Relaxed surfaces of Ba2MgCu2 (R-3m)

Miller indices refer to the conventional cell with roughly a = 4.6 Å, c = 29.7 Å. A slab's termination, or an adsorbate's site, needn't be the most stable one. Unless it was free, the lattice is the bulk crystal's, which may come from another functional.

A (0001) slab (2 Ba, 2 Cu and 1 Mg atoms), relaxed in RPBE:
5
Lattice="4.5041 0 0 -2.252 3.9006 0 0 0 21.2403" pbc="T T F"
Ba 0 0 7.902
Cu 0 2.6 10.147
Mg 2.252 1.3 10.62
Cu 0 0 11.093
Ba 0 2.6 13.338

A (0001) slab with C added as an adsorbate (6 Ba, 1 C, 6 Cu and 3 Mg atoms), relaxed in RPBE with the first 9 atoms held:
16
Lattice="0 7.8013 0 -6.7561 3.9006 0 0 0 21.2403" pbc="T T F"
Ba 0 0 6.646
Ba -2.252 3.901 6.646
Ba -4.504 7.801 6.646
Cu -4.504 2.6 8.89
Cu 0 2.6 8.89
Cu -2.252 6.501 8.89
Mg -2.252 1.3 9.37
Mg -4.504 5.201 9.37
Mg 0 5.201 9.37
Cu -2.285 3.92 9.82
Cu -4.471 7.821 9.82
Cu 0 7.763 9.82
Ba 0 2.6 11.901
Ba -4.504 2.6 12.24
Ba -2.252 6.501 12.24
C 0 2.6 14.152

A (0001) slab with C added as an adsorbate (6 Ba, 1 C, 6 Cu and 3 Mg atoms), relaxed in RPBE with the first 9 atoms held:
16
Lattice="0 7.8013 0 -6.7561 3.9006 0 0 0 21.2403" pbc="T T F"
Ba 0 0 6.646
Ba -2.252 3.901 6.646
Ba -4.504 7.801 6.646
Cu -4.504 2.6 8.89
Cu 0 2.6 8.89
Cu -2.252 6.501 8.89
Mg -2.252 1.3 9.37
Mg -4.504 5.201 9.37
Mg 0 5.201 9.37
Cu -2.252 3.901 9.798
Cu -4.504 7.801 9.798
Cu 0 0 9.893
C 0 0 11.785
Ba 0 2.541 12.214
Ba -4.556 2.63 12.214
Ba -2.201 6.531 12.214
